Relaxed structures from a DFT study of F on O's site next to interstitial H in TiO2 (I41/amd)

They can include metastable forms, forms that only their symmetry keeps from distorting, and reference structures, such as a clean host or a free molecule. Many lattices were held, and may come from another functional. Learned potentials proposed many of the starting structures, and made any amorphous part.

A supercell with the defect (1 F, 1 H, 47 O and 24 Ti atoms, charge +2), relaxed in r2SCAN:
73
Lattice="0 0 -9.5809 7.5551 -7.5551 0 -9.4438 -1.8888 4.7904" pbc="T T T"
Ti 3.793 -4.735 -8.407
Ti -0.039 -0.884 -8.375
O -1.891 -0.932 -7.967
O 1.872 -4.773 -7.935
O 3.81 -4.738 -6.388
O -0.005 -1.043 -6.396
O -3.79 -0.896 -6.396
O -0.002 -4.388 -6.323
H 0.009 -3.417 -6.222
Ti 1.885 -8.508 -5.997
Ti 2.026 -4.766 -5.97
Ti -2.033 -4.738 -5.952
Ti -1.905 -0.938 -5.982
O -1.8 -6.584 -5.586
O 1.798 -6.597 -5.593
O 5.7 -6.613 -5.578
O -5.689 -2.835 -5.581
O -1.978 -2.824 -5.58
O 1.957 -2.837 -5.583
O -1.899 -8.48 -3.999
O 1.901 -8.495 -4.016
O -5.711 -4.72 -4.005
O -1.91 -4.712 -3.99
O 1.936 -4.728 -3.99
O -1.861 -0.948 -3.991
Ti -1.873 -6.586 -3.584
Ti 1.892 -6.614 -3.583
Ti 5.668 -6.609 -3.588
Ti -5.736 -2.809 -3.593
Ti -2.044 -2.813 -3.607
Ti 2.049 -2.845 -3.623
F 0.001 -2.873 -3.299
O -3.777 -6.606 -3.194
O 0.008 -6.612 -3.173
O 3.784 -6.634 -3.186
O -7.569 -2.81 -3.181
O -3.806 -2.836 -3.197
O -1.848 -2.829 -1.66
O 1.84 -2.824 -1.666
O -1.874 -6.595 -1.609
O 1.892 -6.626 -1.605
O 5.672 -6.555 -1.599
O -5.658 -2.816 -1.604
Ti 0.031 -6.659 -1.207
Ti -3.72 -6.628 -1.201
Ti 3.797 -6.62 -1.205
Ti -7.555 -2.845 -1.192
Ti -3.786 -2.825 -1.169
Ti -0.018 -2.797 -1.091
O -0.024 -8.512 -0.789
O -3.749 -4.721 -0.787
O 0.012 -4.734 -0.768
O 3.734 -4.718 -0.784
O -3.754 -0.945 -0.793
O -0.017 -0.925 -0.795
O -3.773 -6.611 0.781
O 0.014 -6.63 0.812
O 3.781 -6.613 0.784
O -7.587 -2.851 0.79
O -3.733 -2.837 0.783
O -0.003 -2.822 0.771
Ti 0.027 -4.788 1.123
Ti -0.01 -8.54 1.21
Ti -3.707 -4.737 1.163
Ti -3.793 -0.932 1.201
O -1.889 -8.497 1.612
O 1.889 -8.538 1.594
O -1.863 -4.772 1.649
O -5.637 -4.703 1.593
O -0.001 -8.52 3.178
O -3.817 -4.746 3.197
Ti -1.88 -8.478 3.582
Ti -5.728 -4.717 3.631

A supercell with the defect (1 F, 1 H, 47 O and 24 Ti atoms, charge +2), relaxed in HSE06:
73
Lattice="0 0 -9.5809 7.5551 -7.5551 0 -9.4438 -1.8888 4.7904" pbc="T T T"
Ti 3.795 -4.737 -8.41
Ti -0.04 -0.877 -8.371
O -1.89 -0.929 -7.96
O 1.873 -4.773 -7.93
O 3.809 -4.727 -6.397
O -0.003 -1.019 -6.405
O -3.788 -0.913 -6.406
O -0.002 -4.414 -6.327
H 0.008 -3.449 -6.207
Ti 1.887 -8.507 -5.997
Ti 2.035 -4.767 -5.97
Ti -2.043 -4.738 -5.952
Ti -1.904 -0.94 -5.983
O -1.826 -6.585 -5.577
O 1.825 -6.597 -5.584
O 5.688 -6.613 -5.568
O -5.699 -2.833 -5.572
O -1.96 -2.825 -5.571
O 1.943 -2.834 -5.574
O -1.894 -8.481 -4.008
O 1.894 -8.494 -4.023
O -5.709 -4.72 -4.018
O -1.926 -4.713 -3.999
O 1.944 -4.728 -4.002
O -1.875 -0.947 -4.003
Ti -1.877 -6.585 -3.586
Ti 1.892 -6.611 -3.583
Ti 5.666 -6.611 -3.588
Ti -5.74 -2.806 -3.595
Ti -2.051 -2.812 -3.606
Ti 2.056 -2.846 -3.624
F 0.002 -2.868 -3.296
O -3.778 -6.611 -3.183
O 0.007 -6.601 -3.166
O 3.784 -6.631 -3.174
O -7.566 -2.813 -3.171
O -3.805 -2.83 -3.19
O -1.846 -2.824 -1.668
O 1.841 -2.827 -1.672
O -1.876 -6.604 -1.62
O 1.891 -6.623 -1.616
O 5.671 -6.568 -1.609
O -5.657 -2.824 -1.614
Ti 0.032 -6.66 -1.21
Ti -3.717 -6.631 -1.2
Ti 3.798 -6.621 -1.206
Ti -7.553 -2.845 -1.191
Ti -3.789 -2.823 -1.166
Ti -0.019 -2.791 -1.085
O -0.015 -8.508 -0.78
O -3.74 -4.721 -0.777
O 0.011 -4.734 -0.754
O 3.743 -4.718 -0.775
O -3.761 -0.945 -0.784
O -0.01 -0.923 -0.785
O -3.767 -6.612 0.773
O 0.009 -6.628 0.802
O 3.781 -6.613 0.776
O -7.569 -2.847 0.781
O -3.741 -2.835 0.77
O -0.006 -2.819 0.761
Ti 0.029 -4.794 1.121
Ti -0.008 -8.539 1.211
Ti -3.703 -4.74 1.159
Ti -3.794 -0.932 1.201
O -1.889 -8.507 1.62
O 1.891 -8.528 1.607
O -5.639 -4.711 1.598
O -1.867 -4.769 1.656
O -0.001 -8.506 3.168
O -3.818 -4.732 3.189
Ti -1.88 -8.479 3.579
Ti -5.731 -4.716 3.634

A supercell with the defect (1 F, 1 H, 47 O and 24 Ti atoms, charge +2), relaxed in PBEsol:
73
Lattice="0 0 -9.5809 7.5551 -7.5551 0 -9.4438 -1.8888 4.7904" pbc="T T T"
Ti 3.792 -4.735 -8.405
Ti -0.042 -0.884 -8.374
O -1.892 -0.935 -7.968
O 1.874 -4.78 -7.936
O 3.809 -4.727 -6.389
O -0.005 -1.041 -6.397
O -3.79 -0.9 -6.397
O -0.002 -4.38 -6.335
H 0.012 -3.395 -6.226
Ti 1.887 -8.509 -5.997
Ti 2.025 -4.767 -5.969
Ti -2.033 -4.737 -5.95
Ti -1.904 -0.939 -5.982
O -1.807 -6.584 -5.585
O 1.798 -6.598 -5.591
O 5.694 -6.613 -5.578
O -5.699 -2.834 -5.581
O -1.97 -2.824 -5.579
O 1.944 -2.837 -5.581
O -1.899 -8.481 -4
O 1.908 -8.496 -4.016
O -5.708 -4.721 -4.006
O -1.908 -4.713 -3.99
O 1.938 -4.73 -3.992
O -1.865 -0.947 -3.994
Ti -1.876 -6.587 -3.584
Ti 1.892 -6.613 -3.582
Ti 5.665 -6.61 -3.587
Ti -5.74 -2.808 -3.594
Ti -2.045 -2.813 -3.606
Ti 2.052 -2.847 -3.622
F 0.001 -2.871 -3.292
O -3.777 -6.611 -3.192
O 0.009 -6.617 -3.174
O 3.784 -6.636 -3.184
O -7.57 -2.811 -3.18
O -3.807 -2.84 -3.197
O -1.85 -2.825 -1.66
O 1.84 -2.825 -1.667
O -1.874 -6.592 -1.61
O 1.892 -6.619 -1.605
O 5.672 -6.555 -1.6
O -5.659 -2.819 -1.606
Ti 0.032 -6.659 -1.208
Ti -3.719 -6.628 -1.2
Ti 3.799 -6.62 -1.204
Ti -7.552 -2.846 -1.192
Ti -3.784 -2.826 -1.169
Ti -0.018 -2.798 -1.086
O -0.026 -8.512 -0.788
O -3.749 -4.721 -0.786
O 0.009 -4.733 -0.769
O 3.735 -4.718 -0.783
O -3.76 -0.945 -0.793
O -0.015 -0.925 -0.795
O -3.769 -6.612 0.781
O 0.015 -6.632 0.81
O 3.785 -6.613 0.784
O -7.575 -2.85 0.789
O -3.731 -2.837 0.781
O -0.001 -2.822 0.774
Ti 0.028 -4.791 1.123
Ti -0.011 -8.541 1.21
Ti -3.702 -4.737 1.163
Ti -3.796 -0.933 1.201
O -1.89 -8.506 1.612
O 1.89 -8.538 1.596
O -5.634 -4.71 1.593
O -1.862 -4.78 1.651
O -0.001 -8.511 3.177
O -3.817 -4.733 3.195
Ti -1.879 -8.479 3.582
Ti -5.729 -4.718 3.632

A supercell with the defect (1 F, 1 H, 47 O and 24 Ti atoms, charge +2), relaxed in RPBE:
73
Lattice="0 0 -9.5809 7.5551 -7.5551 0 -9.4438 -1.8888 4.7904" pbc="T T T"
Ti 3.789 -4.735 -8.405
Ti -0.044 -0.885 -8.379
O -1.892 -0.932 -7.972
O 1.871 -4.775 -7.94
O 3.808 -4.775 -6.378
O -0.006 -1.098 -6.386
O -3.793 -0.853 -6.386
O -0.003 -4.338 -6.317
H 0.009 -3.359 -6.25
Ti 1.888 -8.507 -5.998
Ti 2.018 -4.77 -5.968
Ti -2.028 -4.738 -5.951
Ti -1.903 -0.94 -5.979
O -1.752 -6.582 -5.595
O 1.744 -6.595 -5.603
O 5.734 -6.616 -5.588
O -5.664 -2.835 -5.591
O -2.032 -2.823 -5.592
O 2.004 -2.84 -5.594
O -1.91 -8.478 -3.985
O 1.912 -8.495 -4.011
O -5.723 -4.718 -3.988
O -1.902 -4.712 -3.982
O 1.944 -4.732 -3.975
O -1.844 -0.949 -3.977
Ti -1.87 -6.582 -3.581
Ti 1.89 -6.615 -3.58
Ti 5.669 -6.607 -3.588
Ti -5.738 -2.806 -3.59
Ti -2.047 -2.813 -3.609
Ti 2.055 -2.847 -3.625
F 0.002 -2.891 -3.324
O -3.779 -6.597 -3.208
O 0.01 -6.618 -3.178
O 3.787 -6.646 -3.198
O -7.574 -2.798 -3.193
O -3.809 -2.843 -3.202
O -1.849 -2.84 -1.652
O 1.839 -2.813 -1.658
O -1.874 -6.573 -1.599
O 1.893 -6.64 -1.594
O 5.674 -6.525 -1.586
O -5.659 -2.792 -1.593
Ti 0.032 -6.664 -1.203
Ti -3.722 -6.628 -1.204
Ti 3.801 -6.619 -1.205
Ti -7.556 -2.851 -1.192
Ti -3.782 -2.826 -1.165
Ti -0.018 -2.798 -1.088
O -0.052 -8.517 -0.8
O -3.768 -4.721 -0.798
O 0.021 -4.737 -0.78
O 3.711 -4.718 -0.792
O -3.736 -0.944 -0.803
O -0.034 -0.923 -0.807
O -3.788 -6.611 0.787
O 0.024 -6.636 0.826
O 3.779 -6.613 0.792
O -7.611 -2.855 0.796
O -3.716 -2.838 0.797
O -0.001 -2.823 0.779
Ti 0.03 -4.79 1.119
Ti -0.013 -8.547 1.212
Ti -3.703 -4.739 1.165
Ti -3.795 -0.93 1.201
O 1.89 -8.556 1.578
O -1.89 -8.484 1.607
O -1.858 -4.784 1.64
O -5.631 -4.683 1.59
O 0 -8.55 3.187
O -3.816 -4.782 3.208
Ti -1.878 -8.472 3.585
Ti -5.731 -4.716 3.636
